Relaxed point defects in NaYW2O8 (C2/m)

Each is one defect in a periodic cell, named by the atoms that it adds and removes. Nearby atoms may have rearranged, and its site needn't be the most stable one. Unless it was free, the lattice is the bulk crystal's, which may come from another functional.

O in place of one W atom (Na8O65W15Y8, charge -4), loosely relaxed in r2SCAN:
96
Lattice="0 -10.6551 0 1.2254 0 11.5565 -9.2939 -5.3276 5.7601" pbc="T T T"
O -1.404 -10.666 0.892
O -1.208 -5.34 1.893
O -1.056 -8.206 2.002
O -1.038 -2.534 1.972
Na -4.147 -10.925 2.888
Na -0.193 -10.566 2.911
W -2.116 -7.098 2.866
W -2.157 -3.565 2.862
O -3.241 -2.442 3.71
O -3.223 -8.153 3.761
O -2.96 -5.31 3.807
O -5.938 -12.023 4.287
O -5.938 -9.338 4.328
O -0.945 -6.667 4.32
O -0.931 -3.972 4.295
O -3.189 -10.662 4.953
O -5.36 -6.57 5.011
O -5.293 -4.136 4.998
O -6.119 -5.323 5.153
O -0.747 -9.29 5.278
O -0.75 -1.377 5.295
W -7.066 -10.691 5.581
W -2.018 -5.32 5.573
Y -4.408 -12.964 5.76
Y -4.398 -8.367 5.765
W -1.679 -10.656 5.954
O -7.937 -12.098 6.202
O -7.942 -9.316 6.297
O -2.883 -6.672 6.345
O -2.845 -3.93 6.303
O -5.512 -10.717 6.54
O -0.44 -5.32 6.525
O -2.789 -12.005 7.197
O -2.785 -9.319 7.183
O -7.861 -14.601 7.423
O -7.883 -6.699 7.424
O -5.43 -8.077 7.741
O -5.403 -13.206 7.775
O -0.746 -10.674 7.761
O -0.478 -7.884 7.811
O -0.456 -2.841 7.849
O -5.642 -5.325 8.022
W -6.543 -14.33 8.605
Na -8.416 -10.07 8.565
W -6.546 -6.962 8.588
Na -4.632 -11.109 8.655
W -1.651 -8.901 8.667
Na -3.52 -5.55 8.653
Na 0.435 -4.934 8.711
W -1.616 -1.761 8.664
O -2.765 -7.764 9.467
O -2.772 -2.846 9.474
O -2.584 -10.657 9.587
O -7.555 -8.115 9.628
O -7.528 -13.213 9.663
O -7.488 -5.324 9.754
O -0.572 -9.319 10.156
O -5.4 -6.67 10.246
O -0.576 -1.361 10.173
O -5.395 -3.989 10.253
O -7.491 -10.624 10.73
O -2.555 -5.338 10.787
O -0.085 -3.993 10.937
O -5.044 -12 10.966
O -5.054 -9.254 11.039
O -0.108 -6.736 10.992
W -1.665 -10.652 11.398
W -6.459 -5.324 11.421
Y -8.628 -12.792 11.517
Y -8.615 -8.483 11.523
Y -3.761 -3.308 11.531
Y -3.765 -7.349 11.551
W -5.932 -10.643 11.694
W -0.93 -5.35 11.705
O -2.559 -12.03 12.099
O -2.544 -9.265 12.08
O -7.367 -14.627 12.204
O -7.366 -6.674 12.205
O -4.864 -5.325 12.401
O -7.04 -11.971 12.947
O -7.049 -9.327 12.985
O -2.077 -6.657 13.005
O -2.076 -4.003 12.981
O -4.767 -13.461 13.538
O -4.983 -10.645 13.478
O -4.753 -7.799 13.593
Na -7.849 -5.134 14.287
W -5.906 -12.421 14.409
W -5.852 -8.912 14.423
Na -3.974 -5.437 14.584
O -7.031 -13.519 15.211
O -6.772 -10.683 15.345
O -7.022 -7.896 15.267
O -7.458 -5.336 16.469
Y -7.977 -7.184 17.248
Y -7.985 -14.135 17.259

O in place of one W atom (Na8O65W15Y8, charge -6), loosely relaxed in r2SCAN:
96
Lattice="0 -10.6551 0 1.2254 0 11.5565 -9.2939 -5.3276 5.7601" pbc="T T T"
Y -0.082 -8.411 0.07
O -1.231 -10.563 0.77
O -1.288 -5.076 1.792
O -0.616 -7.918 1.854
O -1.125 -2.377 2.036
Na -2.379 -7.14 2.847
W -2.182 -3.581 2.839
Na -4.141 -11.143 2.861
O -3.012 -9.303 2.925
Na -0.798 -9.774 2.963
O -3.348 -2.504 3.706
O -3.1 -5.171 3.921
O -3.354 -8.554 4.102
O -5.942 -11.963 4.316
O -6.004 -9.277 4.321
O -0.983 -3.942 4.279
O -1.006 -6.627 4.559
O -3.165 -10.921 5.091
O -0.717 -9.327 5.277
O -5.718 -6.719 5.339
O -5.693 -3.936 5.28
O -0.697 -1.427 5.411
W -2.136 -5.421 5.496
W -7.036 -10.584 5.573
Y -4.237 -12.876 5.759
Y -4.369 -8.49 5.823
Y 0.551 -7.311 5.827
Y 0.517 -3.318 5.801
W -6.601 -5.308 5.942
W -1.62 -10.684 5.995
O -7.871 -11.995 6.238
O -7.977 -9.23 6.242
O -2.904 -3.914 6.327
O -3.087 -6.628 6.439
O -5.49 -10.582 6.554
O -0.536 -5.227 6.611
O -7.622 -14.618 7.185
O -2.736 -9.336 7.214
O -7.716 -6.633 7.218
O -2.739 -11.971 7.309
O -5.644 -5.313 7.746
O -5.382 -13.099 7.82
O -0.664 -10.639 7.776
O -0.472 -7.821 7.799
O -5.485 -8.179 7.914
O -0.405 -2.819 7.91
Na -3.44 -5.277 8.443
Na -8.884 -11.488 8.476
W -6.527 -14.2 8.648
Na -4.575 -10.934 8.676
W -1.625 -8.845 8.677
W -6.6 -7.044 8.686
W -1.534 -1.708 8.708
Na 0.336 -5.004 8.832
O -7.632 -13.127 9.535
O -2.75 -7.72 9.457
O -2.499 -10.587 9.591
O -7.704 -8.065 9.604
O -7.475 -5.247 9.616
O -2.72 -2.708 9.557
O -0.454 -9.239 10.099
O -5.418 -6.581 10.11
O -5.378 -3.947 10.102
O -0.417 -1.213 10.149
O -2.59 -5.125 10.619
O -0.028 -6.501 10.741
O -7.525 -10.632 10.763
O -5.063 -11.961 10.966
O -5.114 -9.204 10.999
O -0.185 -3.81 10.984
W -1.572 -10.563 11.388
W -6.533 -5.276 11.369
Y -3.755 -7.246 11.537
Y -3.71 -3.266 11.549
Y 1.125 -2.079 11.602
W -5.946 -10.599 11.71
W -1.018 -5.343 11.693
O -2.497 -9.172 11.923
O -7.393 -14.55 12.112
O -2.474 -11.936 12.087
O -7.373 -6.657 12.101
O -4.94 -5.248 12.275
O -2.083 -6.579 12.602
O -7.056 -11.926 12.976
O -7.086 -9.293 12.985
O -2.158 -3.896 12.957
O -4.753 -13.327 13.507
O -4.999 -10.577 13.459
O -4.835 -7.757 13.531
Na -7.842 -15.657 14.436
W -5.908 -12.367 14.434
W -5.895 -8.846 14.416
O -6.986 -13.548 15.184
O -6.782 -10.65 15.346
O -7.056 -7.819 15.289
O -6.938 -5.351 16.548

O in place of one W atom (Na8O65W15Y8, charge +3, atomic moments summing to 0.8 μB), loosely relaxed in r2SCAN:
96
Lattice="0 -10.6551 0 1.2254 0 11.5565 -9.2939 -5.3276 5.7601" pbc="T T T"
O -1.187 -10.508 0.781
O -1.025 -5.051 1.985
O -1.03 -2.267 2.057
O -1.141 -8.602 2.288
O -2.223 -7.892 2.436
Na -4.153 -10.827 2.875
W -2.178 -3.324 2.877
Na -0.239 -10.854 2.999
O -3.037 -8.287 3.338
O -3.286 -5.062 3.731
O -3.337 -2.276 3.688
O -5.912 -9.335 4.303
O -5.96 -11.984 4.361
O -1.186 -3.858 4.388
O -0.737 -6.211 4.989
O -3.198 -10.588 5.06
O -5.699 -6.7 5.2
O -0.755 -9.221 5.283
W -2.501 -5.248 5.345
O -5.696 -3.926 5.283
O -0.718 -1.32 5.278
W -7.09 -10.662 5.597
Y -4.372 -12.699 5.833
Y -4.42 -8.631 5.85
W -6.551 -5.328 5.948
W -1.611 -10.611 6
O -3.152 -6.744 6.019
O -7.936 -9.244 6.246
O -0.622 -5.457 6.234
O -7.962 -12.017 6.35
O -3.135 -3.984 6.417
O -5.514 -10.665 6.566
O -7.71 -14.655 7.226
O -7.696 -6.648 7.189
O -2.719 -11.996 7.268
O -2.738 -9.303 7.254
O -5.648 -5.348 7.712
O -5.42 -13.17 7.838
O -0.679 -10.641 7.761
O -5.435 -8.215 7.802
O -0.455 -7.746 7.833
O -0.471 -2.901 7.807
W -6.556 -7.111 8.617
Na -3.595 -5.026 8.591
W -6.562 -14.239 8.67
Na -8.319 -10.904 8.67
Na -4.572 -10.608 8.73
W -1.557 -8.85 8.675
Na 0.471 -5.244 8.682
W -1.553 -1.798 8.689
O -7.695 -13.157 9.52
O -7.689 -8.164 9.485
O -2.686 -7.78 9.524
O -2.474 -10.644 9.641
O -7.426 -5.328 9.606
O -2.631 -2.911 9.579
O -5.373 -6.673 10.04
O -0.405 -9.289 10.109
O -5.357 -4.017 10.108
O -0.416 -1.316 10.146
O -7.557 -10.687 10.837
O -5.113 -9.399 10.9
O 0.045 -3.97 10.867
O -5.148 -12.122 11.068
O -2.5 -5.485 11.055
O 0.018 -6.718 11.251
W -6.448 -5.372 11.341
W -1.561 -10.599 11.366
Y -3.946 -7.617 11.424
Y -8.676 -8.521 11.506
Y -3.771 -3.182 11.602
Y -8.515 -12.949 11.658
W -5.984 -10.707 11.757
W -0.598 -5.213 11.943
O -7.28 -6.789 12.025
O -2.436 -11.948 12.124
O -2.397 -9.193 12.081
O -7.31 -14.717 12.195
O -2.375 -6.205 12.29
O -4.86 -5.366 12.255
O -1.929 -3.876 12.889
O -7.064 -9.346 12.993
O -7.066 -12.005 13.056
O -5.002 -10.671 13.493
O -4.744 -13.501 13.619
O -4.73 -7.846 13.564
W -5.867 -8.914 14.43
Na -7.838 -5.274 14.368
W -5.872 -12.438 14.479
Na -4.085 -5.656 14.45
O -7.003 -13.527 15.299
O -6.979 -7.816 15.259
O -6.77 -10.665 15.386
O -6.917 -5.327 16.547
Y -8.008 -13.947 17.27
Y -8.018 -7.369 17.262

O in place of one W atom (Na8O65W15Y8, charge +1, atomic moments summing to 0.9 μB), loosely relaxed in r2SCAN:
96
Lattice="0 -10.6551 0 1.2254 0 11.5565 -9.2939 -5.3276 5.7601" pbc="T T T"
Y -0.023 -8.581 0.053
O -1.076 -5.043 1.949
O -1.026 -2.254 2.082
O -1.133 -8.373 2.32
Na -4.069 -10.666 2.821
O -2.2 -7.677 2.822
Na -0.288 -10.648 2.949
W -2.178 -3.328 2.884
O -3.117 -8.465 3.453
O -3.335 -2.263 3.692
O -3.278 -5.053 3.813
O -5.932 -9.326 4.297
O -5.972 -11.976 4.375
O -1.16 -3.859 4.374
O -3.183 -10.63 5.059
O -5.693 -6.663 5.148
O -0.752 -6.241 5.086
O -0.736 -9.245 5.266
O -5.694 -3.896 5.294
O -0.698 -1.341 5.267
W -2.464 -5.232 5.412
W -7.091 -10.635 5.616
Y -4.333 -8.588 5.716
Y -4.36 -12.68 5.817
W -6.557 -5.309 5.917
W -1.588 -10.635 5.984
O -7.955 -9.221 6.236
O -3.191 -6.664 6.151
O -0.607 -5.363 6.315
O -7.954 -11.99 6.386
O -3.095 -3.933 6.446
O -5.495 -10.625 6.543
O -7.717 -14.651 7.235
O -2.713 -11.978 7.249
O -2.724 -9.286 7.219
O -7.675 -6.649 7.157
O -0.661 -10.64 7.737
O -5.398 -8.178 7.725
O -5.642 -5.328 7.69
O -5.425 -13.149 7.832
O -0.44 -7.774 7.837
O -0.477 -2.908 7.774
W -6.54 -7.126 8.585
Na -3.563 -5.175 8.611
W -6.528 -14.253 8.662
Na -8.53 -11.164 8.715
Na -4.58 -10.43 8.684
W -1.565 -8.871 8.665
Na 0.436 -5.288 8.714
W -1.562 -1.816 8.667
O -7.637 -8.206 9.457
O -2.698 -7.792 9.5
O -7.669 -13.21 9.553
O -2.468 -10.644 9.596
O -7.42 -5.369 9.586
O -2.647 -2.917 9.554
O -5.351 -6.698 10.014
O -0.407 -9.282 10.113
O -5.35 -4.05 10.101
O -0.412 -1.315 10.083
O -7.536 -10.737 10.824
O -5.097 -9.436 10.903
O -0.036 -3.916 10.879
O -2.515 -5.346 10.993
O -5.14 -12.169 11.102
O 0.072 -6.646 11.151
W -1.542 -10.63 11.348
W -6.454 -5.415 11.329
Y -3.914 -7.629 11.424
Y -8.683 -8.583 11.465
Y -3.739 -3.253 11.624
Y -8.516 -12.959 11.668
W -5.969 -10.745 11.758
W -0.662 -5.222 11.905
O -7.281 -6.84 11.988
O -2.43 -11.993 12.066
O -2.395 -9.24 12.068
O -7.325 -14.763 12.186
O -2.37 -6.238 12.211
O 0.05 -10.62 12.276
O -4.885 -5.411 12.261
O -7.071 -9.377 12.988
O -1.973 -3.861 12.954
O -7.076 -12.026 13.075
O -5.004 -10.701 13.503
O -4.75 -7.883 13.542
O -4.784 -13.539 13.633
W -5.899 -8.924 14.429
Na -3.914 -5.803 14.367
Na -7.836 -5.154 14.403
W -5.878 -12.452 14.502
O -6.996 -7.811 15.255
O -7.023 -13.499 15.363
O -6.781 -10.653 15.398
O -6.929 -5.296 16.546
Y -8.063 -7.35 17.276

O in place of one W atom (Na8O65W15Y8, charge -1, atomic moments summing to 2.5 μB), loosely relaxed in r2SCAN:
96
Lattice="0 -10.6551 0 1.2254 0 11.5565 -9.2939 -5.3276 5.7601" pbc="T T T"
O -1.238 -10.635 0.767
O -1.265 -5.318 1.939
O -1.069 -8.163 2.033
O -1.079 -2.475 2.016
Na -4.123 -10.883 2.847
Na -0.186 -10.606 2.853
W -2.2 -7.096 2.881
W -2.169 -3.567 2.872
O -3.311 -2.505 3.731
O -3.302 -8.17 3.754
O -3.055 -5.338 3.808
O -5.949 -9.303 4.348
O -1.007 -6.66 4.327
O -1.01 -3.994 4.328
O -5.961 -12.033 4.355
O -5.596 -6.463 4.907
O -5.606 -4.194 4.923
O -3.198 -10.685 4.999
O -0.741 -9.289 5.265
O -0.731 -1.392 5.265
W -7.08 -10.655 5.603
O -5.545 -5.336 5.649
W -2.114 -5.339 5.572
Y -9.252 -13.948 5.777
Y -4.342 -12.789 5.779
Y -4.346 -8.567 5.787
Y -9.235 -7.347 5.769
W -1.623 -10.672 5.955
O -7.969 -12.02 6.319
O -7.949 -9.266 6.284
O -3.012 -6.706 6.286
O -3.014 -3.967 6.271
O -5.5 -10.657 6.549
O -0.555 -5.339 6.552
O -2.745 -12.005 7.215
O -2.746 -9.34 7.205
O -7.789 -14.618 7.346
O -7.827 -6.641 7.363
O -5.435 -13.164 7.738
O -0.699 -10.682 7.73
O -5.45 -8.061 7.681
O -0.464 -7.855 7.801
O -0.443 -2.872 7.82
O -5.523 -5.297 8.049
W -6.597 -14.206 8.62
W -6.602 -7.062 8.603
Na -3.369 -5.499 8.621
Na -4.582 -11.005 8.698
Na -8.484 -10.848 8.654
W -1.608 -8.894 8.671
Na 0.438 -5.127 8.704
W -1.553 -1.776 8.663
O -2.722 -7.778 9.488
O -2.716 -2.828 9.501
O -7.617 -13.065 9.567
O -2.502 -10.645 9.594
O -7.582 -8.21 9.57
O -7.462 -5.301 9.65
O -0.456 -9.311 10.111
O -5.383 -6.63 10.116
O -5.408 -3.959 10.148
O -0.459 -1.346 10.13
O -7.525 -10.645 10.812
O -2.548 -5.32 10.778
O -5.055 -12.003 11.012
O -0.097 -6.711 11.041
O -0.081 -3.957 11.005
O -5.08 -9.254 11.053
W -1.582 -10.643 11.369
W -6.481 -5.316 11.361
Y -8.678 -12.753 11.549
Y -8.653 -8.559 11.517
Y -3.769 -7.373 11.528
Y -3.756 -3.264 11.521
W -5.94 -10.642 11.743
W -0.96 -5.321 11.731
O -7.369 -14.605 12.112
O -2.451 -12.019 12.094
O -2.452 -9.26 12.063
O -7.35 -6.702 12.081
O -4.882 -5.315 12.307
O -7.066 -11.979 13.004
O -7.068 -9.326 13.019
O -2.117 -6.656 12.995
O -2.107 -4 12.984
O -4.996 -10.649 13.512
O -4.769 -13.462 13.567
O -4.773 -7.801 13.576
Na -7.878 -5.099 14.263
W -5.907 -12.419 14.44
W -5.871 -8.887 14.436
Na -3.942 -5.315 14.391
O -7.022 -13.507 15.278
O -7.003 -7.846 15.304
O -6.771 -10.672 15.389
O -7.373 -5.322 16.452

O in place of one W atom (Na8O65W15Y8, charge -3, atomic moments summing to 0.9 μB), loosely relaxed in r2SCAN:
96
Lattice="0 -10.6551 0 1.2254 0 11.5565 -9.2939 -5.3276 5.7601" pbc="T T T"
O -1.355 -10.623 0.867
O -1.245 -5.32 1.922
O -1.058 -8.145 2.027
O -1.074 -2.475 1.971
W -2.129 -3.567 2.845
Na -4.119 -10.9 2.85
Na -0.177 -10.511 2.912
W -2.199 -7.103 2.878
O -3.282 -2.506 3.712
O -3.277 -8.199 3.764
O -3.022 -5.351 3.807
O -5.955 -12.023 4.341
O -5.935 -9.288 4.312
O -0.985 -6.669 4.33
O -0.988 -3.988 4.316
O -5.534 -6.478 4.847
O -5.548 -4.194 4.875
O -3.206 -10.704 4.999
O -0.763 -9.301 5.261
O -0.745 -1.392 5.278
W -7.084 -10.631 5.585
O -5.419 -5.345 5.591
W -2.075 -5.339 5.571
Y -9.186 -14.129 5.703
Y -9.159 -7.143 5.696
Y -4.343 -12.806 5.759
Y -4.36 -8.54 5.788
W -1.642 -10.677 5.97
O -7.928 -9.217 6.221
O -2.985 -3.957 6.244
O -7.964 -11.992 6.307
O -2.981 -6.701 6.29
O -5.501 -10.622 6.538
O -0.521 -5.328 6.548
O -2.767 -12.012 7.216
O -2.774 -9.347 7.2
O -7.844 -14.557 7.421
O -7.891 -6.619 7.443
O -5.409 -13.161 7.73
O -0.716 -10.68 7.745
O -5.424 -7.97 7.668
O -0.482 -7.88 7.803
O -0.447 -2.84 7.828
O -5.65 -5.258 8.073
W -6.524 -14.284 8.604
Na -8.468 -11.19 8.59
W -6.569 -6.948 8.603
Na -3.527 -5.568 8.648
Na -4.607 -11.013 8.677
W -1.63 -8.905 8.677
Na 0.433 -4.949 8.714
W -1.586 -1.775 8.681
O -2.757 -7.778 9.466
O -2.738 -2.858 9.489
O -7.572 -13.158 9.641
O -2.546 -10.663 9.585
O -7.525 -8.104 9.631
O -7.495 -5.301 9.755
O -0.536 -9.316 10.146
O -5.386 -6.631 10.217
O -0.528 -1.35 10.168
O -5.429 -3.924 10.265
O -7.513 -10.649 10.746
O -2.553 -5.341 10.777
O -0.081 -3.991 10.94
O -5.033 -11.991 10.988
O -5.075 -9.255 11.021
O -0.105 -6.739 11.04
W -1.635 -10.646 11.396
W -6.479 -5.31 11.412
Y -8.64 -12.804 11.54
Y -8.616 -8.522 11.479
Y -3.779 -7.347 11.528
Y -3.764 -3.293 11.533
W -5.942 -10.64 11.699
W -0.941 -5.334 11.707
O -2.518 -12.025 12.102
O -2.535 -9.267 12.063
O -7.394 -14.629 12.216
O -7.364 -6.683 12.176
O -4.872 -5.305 12.37
O -7.042 -11.975 12.96
O -7.06 -9.336 12.976
O -2.118 -6.667 13.009
O -2.088 -4.013 12.976
O -4.99 -10.64 13.49
O -4.757 -13.457 13.574
O -4.77 -7.79 13.561
Na -7.824 -5.237 14.309
W -5.909 -12.402 14.418
W -5.864 -8.894 14.403
Na -3.919 -5.308 14.397
O -7.043 -13.468 15.237
O -7.036 -7.876 15.239
O -6.768 -10.664 15.36
O -7.318 -5.31 16.467

O in place of one W atom (Na8O65W15Y8, charge -5, atomic moments summing to 0.9 μB), loosely relaxed in r2SCAN:
96
Lattice="0 -10.6551 0 1.2254 0 11.5565 -9.2939 -5.3276 5.7601" pbc="T T T"
Y -0.111 -8.437 0.083
O -1.289 -5.084 1.792
O -0.703 -8.058 1.925
O -1.109 -2.378 2.03
Na -2.338 -6.965 2.818
W -2.178 -3.564 2.84
Na -4.106 -11.096 2.853
Na -0.453 -9.969 2.985
O -2.827 -9.198 2.96
O -3.324 -2.454 3.702
O -3.108 -5.138 3.922
O -3.295 -8.453 4.008
O -5.959 -11.973 4.345
O -5.965 -9.294 4.319
O -0.988 -3.93 4.282
O -1.006 -6.611 4.549
O -3.214 -10.816 5.097
O -0.743 -9.307 5.276
O -5.722 -6.74 5.349
O -5.686 -3.947 5.275
O -0.734 -1.408 5.362
W -2.144 -5.415 5.498
W -7.065 -10.604 5.585
Y -4.237 -12.874 5.747
Y 0.547 -7.299 5.826
Y 0.517 -3.316 5.795
Y -4.402 -8.539 5.858
W -6.599 -5.313 5.936
W -1.632 -10.67 5.991
O -7.974 -9.22 6.22
O -7.922 -11.983 6.298
O -2.921 -3.926 6.34
O -3.102 -6.663 6.386
O -5.52 -10.565 6.572
O -0.55 -5.227 6.613
O -7.635 -14.618 7.179
O -2.752 -9.321 7.222
O -7.726 -6.627 7.22
O -2.745 -11.964 7.284
O -5.65 -5.303 7.742
O -5.385 -13.089 7.806
O -0.677 -10.63 7.76
O -0.48 -7.816 7.802
O -5.466 -8.148 7.883
O -0.419 -2.814 7.892
Na -3.441 -5.285 8.439
Na -8.893 -11.541 8.455
W -6.515 -14.197 8.637
Na -4.592 -10.955 8.694
W -1.632 -8.837 8.68
W -6.603 -7.044 8.68
W -1.547 -1.708 8.696
Na 0.335 -5.007 8.834
O -7.639 -13.141 9.524
O -2.753 -7.714 9.463
O -2.734 -2.701 9.547
O -2.507 -10.585 9.588
O -7.691 -8.088 9.589
O -7.493 -5.259 9.604
O -0.465 -9.238 10.109
O -5.431 -6.58 10.105
O -5.391 -3.951 10.098
O -0.424 -1.215 10.133
O -2.593 -5.112 10.616
O -7.527 -10.638 10.783
O -0.019 -6.512 10.774
O -5.067 -11.972 10.981
O -5.114 -9.214 11.004
O -0.183 -3.813 10.973
W -1.583 -10.578 11.38
W -6.547 -5.282 11.365
Y -3.769 -7.251 11.532
Y -3.718 -3.272 11.554
Y 1.123 -2.077 11.587
W -5.944 -10.606 11.723
W -1.024 -5.333 11.687
O -2.512 -9.199 11.955
O -7.408 -14.554 12.1
O -2.474 -11.95 12.089
O -7.397 -6.661 12.09
O -0.02 -10.585 12.326
O -4.958 -5.259 12.273
O -2.091 -6.588 12.581
O -7.059 -11.93 12.996
O -7.076 -9.293 12.996
O -2.153 -3.891 12.961
O -4.765 -13.351 13.527
O -4.988 -10.591 13.475
O -4.813 -7.774 13.539
Na -7.841 -15.665 14.424
W -5.915 -12.379 14.446
W -5.885 -8.852 14.423
O -7.002 -13.54 15.216
O -7.033 -7.817 15.294
O -6.78 -10.644 15.362
O -6.941 -5.344 16.549

Na in place of one O atom (Na9O63W16Y8, charge +1), loosely relaxed in r2SCAN:
96
Lattice="0 -10.6551 0 1.2254 0 11.5565 -9.2939 -5.3276 5.7601" pbc="T T T"
O -1.177 -10.637 0.839
O -1.046 -8.087 2.043
O -1.23 -5.279 1.96
O -1.013 -2.453 2.064
Na -2.116 -9.891 2.927
W -2.151 -6.975 2.894
W -2.122 -3.571 2.9
Na 0.201 -0.879 3.191
O -3.233 -8.112 3.739
O -3.047 -5.3 3.841
O -3.269 -2.526 3.778
O -5.973 -12.045 4.338
O -5.946 -9.361 4.344
O -0.961 -6.611 4.333
O -0.982 -3.981 4.356
O -3.11 -10.67 4.96
O -8.119 -5.381 5.065
O -0.722 -9.296 5.223
O -0.672 -1.388 5.245
O -5.632 -6.74 5.263
O -5.678 -3.979 5.312
W -7.056 -10.713 5.597
W -2.1 -5.329 5.622
Y -4.291 -8.624 5.74
Y -9.272 -13.942 5.82
Y -4.341 -12.781 5.827
Y -9.234 -7.44 5.757
W -1.554 -10.676 5.984
W -6.523 -5.388 5.995
O -7.927 -12.084 6.334
O -7.923 -9.326 6.298
O -2.965 -6.734 6.269
O -2.996 -3.974 6.35
O -5.459 -10.726 6.526
O -0.527 -5.33 6.572
O -2.675 -11.999 7.224
O -2.678 -9.347 7.22
O -7.678 -14.751 7.313
O -7.591 -6.722 7.255
O -0.616 -10.672 7.732
O -5.319 -13.242 7.834
O -5.258 -8.313 7.822
O -0.41 -7.827 7.819
O -5.578 -5.402 7.762
O -0.39 -2.85 7.828
Na -8.405 -10.814 8.618
W -6.318 -7.16 8.639
Na -3.474 -4.983 8.627
W -6.53 -14.23 8.71
Na -4.514 -10.674 8.685
W -1.532 -8.893 8.679
Na 0.424 -5.238 8.702
W -1.506 -1.773 8.681
O -7.62 -13.106 9.529
O -7.577 -8.08 9.509
O -2.641 -7.83 9.546
O -2.641 -2.844 9.526
O -2.422 -10.661 9.616
O -0.36 -9.338 10.127
O -5.284 -6.64 10.093
O -5.299 -3.994 10.109
O -0.368 -1.337 10.144
O -7.491 -10.617 10.793
O -2.495 -5.31 10.755
O -5.047 -12.025 11.049
O -5.017 -9.265 11.026
O -0.043 -3.947 11.016
O -0.061 -6.707 11.072
W -6.425 -5.279 11.323
W -1.504 -10.646 11.372
Y -8.675 -12.731 11.552
Y -8.613 -8.592 11.553
Y -3.691 -7.369 11.564
Y -3.719 -3.256 11.557
W -5.902 -10.628 11.742
W -0.94 -5.309 11.723
O -7.334 -6.697 11.907
O -7.373 -14.592 11.999
O -2.389 -12.019 12.101
O -2.351 -9.264 12.102
O -4.791 -5.291 12.273
O -7.073 -11.993 13.007
O -7.026 -9.32 13.011
O -2.088 -6.596 13.003
O -2.055 -3.964 12.999
O -5.002 -10.644 13.506
O -4.748 -13.422 13.601
O -4.742 -7.783 13.602
Na -3.133 -11.588 14.218
W -5.829 -8.893 14.444
Na -7.812 -5.201 14.426
W -5.974 -12.443 14.463
Na -3.939 -5.287 14.451
O -7.03 -13.599 15.291
O -6.978 -7.851 15.307
O -6.783 -10.72 15.394

Na in place of one O atom (Na9O63W16Y8, charge +3), loosely relaxed in r2SCAN:
96
Lattice="0 -10.6551 0 1.2254 0 11.5565 -9.2939 -5.3276 5.7601" pbc="T T T"
Y 0.008 -2.096 0.075
O -1.271 -10.693 0.848
O -1.222 -5.387 2
O -0.981 -8.182 2.088
O -1.123 -2.502 2.097
Na -2.838 -11.621 2.637
Na -0.079 -10.135 2.937
W -2.095 -3.741 2.931
W -2.13 -7.135 2.96
O -3.333 -2.772 3.767
O -3.185 -8.248 3.884
O -3.009 -5.449 3.897
O -5.897 -11.972 4.344
O -5.94 -9.274 4.301
O -0.945 -6.716 4.405
O -0.967 -3.999 4.426
O -2.849 -11.007 4.836
O -0.584 -9.504 5.186
O -5.773 -6.645 5.215
O -5.697 -3.923 5.239
W -6.993 -10.626 5.589
Y -4.294 -12.808 5.749
W -2.085 -5.387 5.675
Y -9.196 -13.808 5.79
Y -4.539 -8.37 5.814
W -6.596 -5.261 5.986
W -1.765 -10.408 6.138
O -7.869 -9.234 6.268
O -2.947 -3.981 6.332
O -7.868 -11.981 6.351
O -3.033 -6.696 6.409
O -5.368 -10.583 6.478
O -0.498 -5.416 6.611
O -2.582 -12.01 7.121
O -2.735 -9.205 7.086
O -7.708 -6.62 7.246
O -7.637 -14.594 7.253
O -0.602 -10.684 7.65
O -5.615 -5.295 7.719
O -5.301 -13.095 7.838
O -5.426 -8.127 7.846
O -0.407 -7.894 7.792
O -0.357 -2.866 7.752
Na -8.368 -11.05 8.598
Na -3.506 -5.521 8.626
W -1.464 -1.827 8.633
W -6.395 -14.213 8.677
Na -4.614 -10.909 8.742
W -6.585 -7.086 8.696
W -1.482 -8.887 8.78
Na 0.453 -5.687 8.775
O -7.568 -13.169 9.521
O -2.398 -10.625 9.484
O -7.68 -8.183 9.54
O -2.633 -7.773 9.495
O -2.599 -2.867 9.485
O -7.392 -5.333 9.613
O -5.37 -6.678 10.118
O -5.308 -4.036 10.131
O -0.359 -1.301 10.083
O -0.349 -9.278 10.158
O -7.445 -10.736 10.816
O -2.546 -5.371 10.821
O -4.959 -12.065 10.967
O -0.062 -6.707 11.04
O -5.046 -9.301 11.068
O -0.107 -3.957 11.106
W -1.52 -10.698 11.329
W -6.494 -5.389 11.383
Y -8.561 -12.775 11.556
Y -8.531 -8.816 11.56
Y -3.772 -7.378 11.558
Y -3.694 -3.329 11.554
W -5.827 -10.736 11.759
W -0.97 -5.354 11.771
O -2.389 -12.077 12.029
O -2.429 -9.314 11.989
O -7.46 -6.743 12.036
O -7.313 -14.641 12.098
O -4.914 -5.419 12.341
O -6.97 -12.034 13.006
O -7.035 -9.415 13.038
O -2.088 -4.104 13.036
O -2.052 -6.77 13.057
O -4.919 -10.729 13.495
O -4.7 -13.581 13.614
O -4.806 -7.91 13.572
Na -3.173 -9.444 14.087
W -5.779 -12.445 14.446
Na -7.745 -5.477 14.408
W -5.997 -8.877 14.488
Na -3.921 -5.046 14.559
O -6.964 -13.437 15.321
O -7.061 -7.723 15.295
O -6.734 -10.625 15.394
O -6.978 -5.244 16.638
